Relaxed structures: amorphous B67Si33 oxynitride with 50% N

A learned potential made each cell by melting and quenching, and DFT then relaxed it at 0 K.

A cell of the glass, with its volume free (B28N28O28Si14), relaxed in r2SCAN+rVV10:
98
Lattice="10.4704 0 0 0 10.4704 0 0 0 10.4704" pbc="T T T"
B 1.098 8.145 0.122
O 3.45 3.328 0.198
O 9.69 0.923 0.603
N 9.135 6.074 0.606
O 10.443 8.856 0.599
N 6.209 2.045 0.708
B 5.942 6.314 0.655
Si 3.314 6.738 0.707
N 2.401 8.252 0.746
B 5.97 0.819 0.987
N 4.936 7.319 1.029
O 5.958 10.015 1.227
Si 0.043 10.254 1.394
B 3.27 2.854 1.45
B 8.877 5.241 1.538
O 6.193 5.288 1.534
O 2.404 5.779 1.656
B 2.636 9.273 1.797
Si 5.332 8.683 1.943
O 3.715 1.645 2.03
N 1.678 10.32 1.98
N 2.529 3.481 2.514
O 8.735 4.437 2.56
B 2.143 4.837 2.633
N 3.848 9.191 2.673
B 5.667 5.059 2.797
O 6.56 8.326 2.931
N 10.106 0.106 3.009
B 1.051 0.415 3.206
O 7.936 1.967 3.213
O 4.518 5.676 3.214
Si 3.012 2.143 3.503
Si 7.801 3.534 3.602
O 6.305 4.133 3.559
B 7.595 8.822 3.656
N 1.418 5.239 3.79
Si 8.841 0.781 3.907
B 4.063 9.755 3.927
B 1.636 6.65 4.1
N 8.734 8.107 4.095
N 1.67 1.245 4.224
B 4.193 6.526 4.261
O 2.901 7.108 4.298
O 0.525 7.422 4.271
B 9.66 7.115 4.494
N 7.749 10.071 4.521
O 4.177 2.425 4.583
N 4.412 10.287 5.038
N 9.807 1.555 5.091
B 1.371 4.566 5.061
N 8.435 3.663 5.193
N 5.165 6.839 5.227
B 8.462 8.979 5.255
B 0.746 1.498 5.398
B 9.406 4.699 5.415
N 9.106 6.102 5.394
Si 4.646 1.33 5.711
O 0.22 4.264 5.7
B 8.943 2.449 5.845
O 2.537 4.34 5.763
O 6.141 1.668 6.255
B 4.904 6.306 6.368
N 8.609 8.527 6.598
N 1.02 1.681 6.853
Si 8.621 6.782 6.898
O 3.705 1.629 7.007
N 8.659 2.069 7.185
Si 2.729 4.982 7.245
N 4.308 5.617 7.405
O 1.656 6.187 7.453
Si 7.064 1.564 7.58
O 7.138 6.519 7.623
Si 2.403 2.149 7.783
Si 10.092 1.382 7.858
N 9.694 6.216 8.108
Si 8.42 9.378 8.092
O 7.205 10.467 8.071
B 0.636 6.534 8.296
O 9.789 10.287 8.276
N 2.603 3.749 8.422
N 4.72 7.679 8.638
B 4.23 6.365 8.659
O 6.462 2.431 8.801
B 7.097 7.05 8.914
B 4.595 8.897 9.005
O 2.396 1.184 9.169
O 10.425 2.185 9.238
B 3.429 0.44 9.331
N 8.123 8.111 9.266
N 4.47 10.163 9.417
N 0.678 7.286 9.545
B 3.18 4.24 9.684
Si 9.427 6.976 9.707
N 3.553 5.699 9.78
O 6.583 6.28 9.931
B 6.994 2.418 10.089
B 9.484 1.969 10.225
O 8.355 2.715 10.22

A cell of the glass, with its volume free (B28N28O28Si14), relaxed in r2SCAN+rVV10:
98
Lattice="10.4399 0 0 0 10.4399 0 0 0 10.4399" pbc="T T T"
B 0.428 1.413 0.224
N 1.591 2.286 0.231
B 7.279 9.7 0.188
O 8.966 6.583 0.46
N 8.576 10.156 0.515
O 2.322 5.563 0.802
O 5.952 7.003 0.828
N 2.744 8.819 0.769
O 6.187 10.042 0.915
B 9.581 3.254 0.977
N 9.737 1.82 1.068
B 8.615 0.94 1.247
Si 5.382 3.162 1.314
O 3.862 2.878 1.512
Si 2.264 2.616 1.732
B 1.431 5.193 1.748
N 8.723 4.019 1.844
Si 9.111 5.803 1.905
B 2.377 8.295 1.875
B 6.305 0.432 2.007
N 7.468 1.361 2.045
N 0.339 6.033 2.227
O 1.609 3.973 2.366
Si 6.297 6.89 2.405
O 1.953 1.47 2.831
Si 7.739 2.915 2.831
N 6.121 3.539 2.764
O 5.287 0.33 2.92
N 7.966 6.626 2.86
O 5.294 5.781 3.102
N 1.991 7.771 3.095
B 0.856 6.872 3.269
N 6.462 8.352 3.293
B 7.875 7.992 3.476
B 5.451 4.522 3.642
Si 5.42 9.511 4.009
N 8.82 8.853 4.064
O 8.373 2.612 4.296
Si 1.716 1.686 4.43
B 2.758 7.934 4.389
O 0.331 6.657 4.521
N 4.13 8.55 4.572
O 0.237 2.312 4.736
B 8.843 9.941 4.753
B 9.387 1.869 4.877
O 2.917 2.627 4.92
N 5.1 4.196 4.988
O 3.123 6.63 5.005
O 1.84 0.256 5.144
B 4.352 7.203 5.152
O 6.087 10.394 5.218
O 1.662 8.414 5.421
N 9.084 0.594 5.564
B 0.703 7.335 5.62
O 5.421 6.582 5.768
Si 4.182 2.992 5.864
B 5.534 5.226 5.936
B 1.255 9.711 5.852
B 5.696 0.391 6.447
N 4.773 1.525 6.684
O 8.55 5.905 6.82
N 0.305 7.114 6.922
N 0.323 9.697 6.907
B 9.556 10.397 6.897
O 6.244 4.705 6.984
O 3.607 3.963 7.078
B 9.736 6.274 7.436
N 6.113 9.984 7.577
B 3.957 1.295 7.897
Si 7.374 5.434 7.855
B 2.853 3.417 8.088
N 8.693 10.313 8.073
O 2.847 2.047 8.176
Si 0.965 8.235 8.158
B 7.356 9.796 8.222
O 2.145 9.399 8.463
B 5.051 9.672 8.549
O 4.231 0.312 8.801
N 9.858 5.883 8.824
O 6.706 6.566 8.768
N 2.093 4.19 9.031
N 8.048 4.207 8.952
N 2.138 7.123 8.988
N 4.67 8.434 9.174
B 9.408 4.645 9.366
N 10.123 8.269 9.385
O 7.199 9.041 9.431
Si 2.675 5.706 9.633
O 4.332 5.778 9.647
Si 2.977 8.524 9.576
Si 9.544 9.841 9.557
B 7.098 3.553 9.671
Si 5.438 6.995 9.699
O 0.358 0.421 9.774
B 9.68 6.965 9.778
B 1.187 3.485 9.936
N 6.084 3.04 10.299
N 10.254 3.912 10.271

A cell of the glass, with its volume free (B28N28O28Si14), relaxed in r2SCAN+rVV10:
98
Lattice="10.6951 0 0 0 10.6951 0 0 0 10.6951" pbc="T T T"
Si 9.242 3.572 0.105
N 1.508 6.277 0.085
Si 0.284 7.619 0.112
O 0.462 1.66 0.5
N 4.46 9.804 0.692
Si 2.353 5.01 1.086
B 4.519 8.599 1.324
Si 4.13 0.669 1.37
O 1.51 3.742 1.632
O 10.692 7.813 1.678
Si 0.372 2.652 1.831
N 9.606 3.533 1.762
N 4.55 7.511 1.969
O 2.7 0.72 2.085
O 5.343 1.04 2.333
N 3.234 5.375 2.457
B 3.947 6.566 2.798
B 0.379 8.42 2.831
O 0.739 9.726 2.776
B 8.933 4.114 2.957
O 0.508 1.663 3.096
Si 1.522 0.383 3.162
O 7.923 3.326 3.449
N 9.239 5.318 3.686
Si 5.789 1.184 3.856
O 1.205 5.124 4.034
O 0.344 7.662 3.978
N 7.148 0.362 4.21
Si 2.855 5.144 4.211
N 5.771 2.867 4.295
Si 10.667 6.096 4.305
N 3.811 6.613 4.262
O 4.038 9.445 4.449
B 7.124 3.265 4.544
O 2.123 0.267 4.612
B 4.4 2.715 4.637
O 3.364 3.547 4.573
O 4.337 1.192 4.772
B 8.17 10.68 4.863
B 8.697 5.633 5.029
B 3.391 10.591 5.105
Si 4.206 7.98 5.176
O 7.969 8.125 5.154
N 7.291 5.843 5.437
B 6.919 7.231 5.389
O 5.729 7.751 5.68
N 9.207 10.337 5.724
N 9.842 6.038 5.835
N 7.539 3.509 5.942
B 6.805 4.754 6.217
N 2.399 5.216 6.223
B 9.612 0.873 6.45
O 0.22 1.238 6.527
Si 8.497 8.907 6.468
O 3.315 10.401 6.507
N 3.21 7.95 6.579
B 1.579 4.3 6.717
B 2.616 9.267 6.864
O 8.664 1.627 7.083
B 7.741 2.647 7.081
O 5.783 4.773 7.136
B 9.691 6.415 7.235
Si 2.699 6.504 7.325
O 7.229 9.586 7.263
N 0.733 3.483 7.401
N 1.337 9.403 7.53
B 0.719 1.976 7.557
N 9.154 7.769 7.608
B 5.746 3.747 8.074
N 6.933 2.902 8.262
N 9.766 5.376 8.294
N 1.374 7.001 8.325
B 10.553 4.157 8.446
B 1.025 8.358 8.471
B 6.994 9.611 8.597
N 1.009 1.339 8.831
N 3.236 5.753 8.817
N 4.628 3.529 8.931
B 8.872 8.069 9.034
O 5.86 10.241 9.045
Si 1.515 10.351 8.959
O 3.128 10.185 9.115
B 3.74 4.559 9.408
B 2.033 6.312 9.444
O 7.92 9.002 9.43
B 9.264 5.846 9.605
B 7.177 2.61 9.666
N 10.615 3.465 9.708
N 0.749 8.986 9.794
Si 4.496 10.542 9.841
B 0.534 2.161 9.924
N 9.492 7.204 10.02
B 4.909 2.598 10.062
O 8.395 2.317 10.202
O 8.57 5.001 10.425
N 4.208 1.421 10.512
O 6.175 2.737 10.582
O 3.323 4.283 10.685

A cell of the glass, with its volume free (B29N29O28Si14), relaxed in r2SCAN+rVV10:
100
Lattice="10.5608 0 0 0 10.5608 0 0 0 10.5608" pbc="T T T"
Si 7.455 4.785 0.186
O 2.221 4.029 0.284
Si 1.546 5.457 0.469
O 2.719 6.541 0.601
Si 7.137 10.164 0.568
Si 3.111 8.07 0.742
O 7.485 1.164 0.799
B 8.988 8.223 0.773
N 5.54 9.646 0.818
O 2.975 1.7 1.003
O 6.041 4.719 0.992
O 1.771 9.033 1.074
O 8.227 5.833 1.159
O 10.081 7.604 1.318
N 8.089 9.093 1.527
O 0.62 5.554 1.804
B 10.203 6.463 2.071
B 5.243 9.062 2.088
N 4.07 8.241 2.191
B 1.541 9.582 2.255
B 6.16 4.812 2.375
B 8.089 6.033 2.541
Si 3.107 2.141 2.552
O 3.251 3.768 2.707
B 7.578 9.029 2.901
O 0.411 10.024 2.939
O 4.115 0.934 3
O 5.848 3.686 3.054
N 6.792 5.916 3.147
O 9.305 6.231 3.124
N 6.187 9.411 3.17
B 3.168 8.174 3.378
N 2.524 9.633 3.431
N 1.918 2.263 3.819
B 2.299 3.706 3.791
B 3.728 10.469 3.777
O 8.31 8.552 3.95
B 1.235 10.144 4.058
N 2.658 7.218 4.164
B 5.456 3.828 4.349
B 2.36 5.956 4.401
B 5.879 10.047 4.432
B 6.361 6.116 4.57
N 1.976 4.724 4.659
O 4.832 2.738 4.86
N 4.51 10.135 4.942
O 6.904 0.096 5.106
B 2.003 1.534 5.064
N 5.618 5.006 5.145
B 7.934 7.923 5.113
N 1.229 0.297 5.264
N 6.629 7.31 5.384
B 3.964 2.904 5.9
N 3.043 1.779 6.066
N 8.965 7.802 6.114
Si 4.038 0.36 6.43
Si 7.182 0.569 6.628
B 5.217 4.888 6.56
B 9.327 6.53 6.707
B 9.491 8.99 6.708
O 8.348 5.548 6.811
N 4.149 3.954 6.852
N 8.703 10.181 6.942
Si 1.196 10.384 6.942
O 8.211 1.827 7.023
Si 6.072 7.33 7.078
N 5.533 0.895 7.244
B 9.301 0.919 7.179
N 0.329 8.921 7.154
N 0.096 6.392 7.26
O 4.685 8.147 7.303
B 0.89 7.608 7.423
N 2.862 10.058 7.401
N 0.134 1.157 7.481
N 5.942 5.691 7.548
B 7.391 5.416 7.81
N 1.786 3.836 7.942
O 2.174 7.477 7.939
B 3.24 3.596 7.964
O 7.156 7.963 8.137
Si 0.546 5.041 8.249
Si 3.354 8.577 8.16
Si 0.617 2.549 8.359
N 9.954 3.743 8.496
Si 5.152 1.632 8.807
N 3.787 2.717 8.994
N 7.824 5.053 9.108
B 7.767 8.595 9.183
B 8.79 3.942 9.276
O 6.514 2.213 9.44
O 7.386 9.873 9.527
O 4.597 0.368 9.613
O 1.259 1.853 9.688
O 0.702 5.776 9.7
N 3.769 8.684 9.852
O 8.73 7.996 9.97
Si 2.591 2.578 10.266
B 4.65 9.762 10.261
B 7.461 2.192 10.459
N 8.37 3.302 10.555

A cell of the glass, with its volume free (B28N28O28Si14), relaxed in r2SCAN+rVV10:
98
Lattice="10.3614 0 0 0 10.3614 0 0 0 10.3614" pbc="T T T"
N 0.793 1.311 0.169
Si 9.638 2.103 0.234
O 4.961 4.343 0.469
O 2.831 7.071 0.51
Si 2.436 0.983 0.715
Si 8.081 8.834 0.827
O 1.416 4.644 0.851
B 5.507 7.725 1.065
N 6.304 2.171 1.173
B 10.111 6.845 1.17
O 9.404 8.009 1.261
N 3.209 2.314 1.364
O 6.82 7.961 1.376
Si 4.756 3.079 1.499
O 9.095 2.401 1.735
B 3.118 7.607 1.722
O 2.549 10.122 1.722
O 8.106 10.185 1.734
Si 7.735 1.438 1.954
B 0.889 4.865 2.099
N 4.483 7.949 2.051
N 0.139 6.086 2.343
O 2.064 7.883 2.572
Si 2.633 2.936 2.907
N 4.175 3.732 3
N 1.118 3.829 3.09
Si 2.192 9.412 3.119
O 5.746 10.164 3.135
Si 4.88 8.856 3.439
N 7.588 1.597 3.677
O 2.354 1.643 3.844
N 5.835 5.416 3.781
N 0.887 10.092 3.946
B 10.319 3.685 4.046
B 4.852 4.435 4.046
Si 0.17 6.443 4.031
B 5.887 6.632 4.142
O 3.499 9.361 4.096
Si 6.248 0.792 4.326
O 9.778 2.428 4.317
B 8.851 1.397 4.369
O 5.797 7.903 4.44
B 1.381 0.985 4.527
B 10.053 9.458 4.459
O 1.76 6.277 4.644
O 5.005 1.751 4.691
N 9.819 4.95 4.658
N 9.959 7.968 4.685
N 9.02 10.347 4.98
N 4.568 4.02 5.41
B 2.252 7.052 5.568
B 5.007 2.705 5.68
N 6.616 0.016 5.788
O 1.049 1.416 5.763
B 7.962 9.806 5.904
Si 9.271 5.139 6.265
O 7.68 5.393 6.44
N 2.666 7.921 6.418
Si 9.794 8.029 6.44
B 4.427 4.71 6.674
B 1.974 9.081 6.835
O 9.963 6.482 6.906
N 8.289 8.748 6.863
B 1.562 1.155 6.971
N 5.535 2.367 6.995
O 3.11 4.832 7.039
O 0.585 9.004 7.046
N 2.51 0.052 7.124
O 9.766 3.85 7.084
Si 5.942 0.697 7.217
B 6.751 5.815 7.347
N 5.605 4.864 7.569
B 5.947 3.429 7.903
O 7.287 0.671 8.072
N 1.13 1.989 8.069
B 7.657 8.304 8.149
O 4.785 10.316 8.094
B 3.436 0.199 8.246
B 2.619 5.349 8.225
N 6.88 7.071 8.166
Si 0.389 3.527 8.318
O 3.424 6.311 8.748
N 1.412 4.849 8.79
B 7.843 0.224 9.212
N 6.446 3.216 9.238
B 1.482 1.291 9.255
N 2.795 0.655 9.444
B 6.261 6.652 9.419
N 7.911 9.15 9.442
O 9.801 3.415 9.65
B 3.79 6.881 9.903
B 6.052 4.404 10.022
O 6.842 5.517 9.953
N 8.134 1.356 10.09
B 0.969 5.336 10.113
N 5.151 7.267 10.125
B 6.901 2.244 10.189
O 0.085 6.372 10.273

A cell of the glass, with its volume free (B28N28O28Si14), relaxed in r2SCAN+rVV10:
98
Lattice="10.2712 0 0 0 10.2712 0 0 0 10.2712" pbc="T T T"
O 3.551 1.695 0.213
O 1.135 8.187 0.196
N 9.705 1.734 0.312
B 4.229 7.086 0.333
O 7.302 2.103 0.356
N 5.55 6.463 0.423
B 2.246 2.067 0.462
O 3.711 7.482 1.537
N 1.733 1.606 1.747
Si 0.571 7.967 1.729
Si 10.259 1.735 1.924
N 8.08 6.489 2.025
Si 6.35 6.594 1.999
N 9.294 8.661 2.03
N 0.405 6.304 2.111
B 8.052 7.945 2.056
N 4.04 10.114 2.214
N 6.614 8.334 2.255
O 9.675 3.111 2.642
B 9.325 5.98 2.577
Si 3.304 8.598 2.65
Si 3.014 1.093 2.832
N 9.383 0.731 2.937
O 5.597 5.576 2.999
N 1.636 8.509 2.976
Si 5.578 9.536 2.982
O 1.353 4.306 3.093
B 1.416 5.685 3.05
B 9.201 9.61 3.09
B 10.256 4.121 3.284
N 6.433 0.697 3.495
N 3.972 2.323 3.603
N 9.444 5.213 3.866
N 4.471 8.501 3.988
O 2.144 0.563 4.137
Si 8.082 0.79 4.096
N 2.135 6.364 4.098
Si 5.469 1.886 4.298
B 1.379 7.695 4.295
O 8.442 9.443 4.271
Si 5.493 4.829 4.446
B 3.245 3.238 4.542
N 6.318 3.337 4.615
O 0.041 7.433 4.704
N 3.812 4.547 4.78
B 9.925 6.126 4.938
B 1.519 1.418 4.975
B 3.152 5.83 4.971
N 8.295 1.994 5.327
N 2.092 2.717 5.278
B 7.495 3.226 5.449
O 0.284 1.051 5.484
O 6.212 5.842 5.495
Si 3.839 8.267 5.517
O 2.086 8.486 5.535
O 5.314 1.165 5.763
B 9.661 2.049 5.806
O 3.747 6.687 5.9
O 9.981 5.641 6.223
N 7.935 4.325 6.319
N 10.196 3.233 6.411
B 1.379 3.374 6.355
B 9.37 4.403 6.413
B 7.223 5.614 6.373
B 5.491 0.052 6.509
N 4.311 9.432 6.674
B 1.706 8.748 6.894
O 7.54 6.694 7.172
O 6.659 10.1 7.175
B 3.345 0.012 7.341
O 2.045 4.056 7.309
O 2.005 10.006 7.344
O 1.398 7.796 7.782
O 3.767 1.129 7.996
B 7.975 7.061 8.413
O 5.486 5.252 8.54
Si 6.941 9.763 8.747
B 4.824 4.076 8.853
Si 2.037 4.231 8.925
O 7.438 8.231 8.947
N 5.536 2.834 9.123
N 8.818 6.162 9.205
O 8.201 0.371 9.271
Si 4.641 1.375 9.34
O 3.577 4.258 9.307
B 10.078 5.426 9.269
N 1.206 5.69 9.299
Si 1.813 7.28 9.289
O 5.594 0.041 9.545
N 9.561 4.067 9.528
O 3.447 7.233 9.473
B 8.345 4.839 9.696
B 6.049 5.503 9.784
N 1.447 2.924 9.857
B 0.006 2.906 9.963
B 6.664 3.116 9.975
B 8.375 1.373 10.178
N 7.065 4.505 10.169
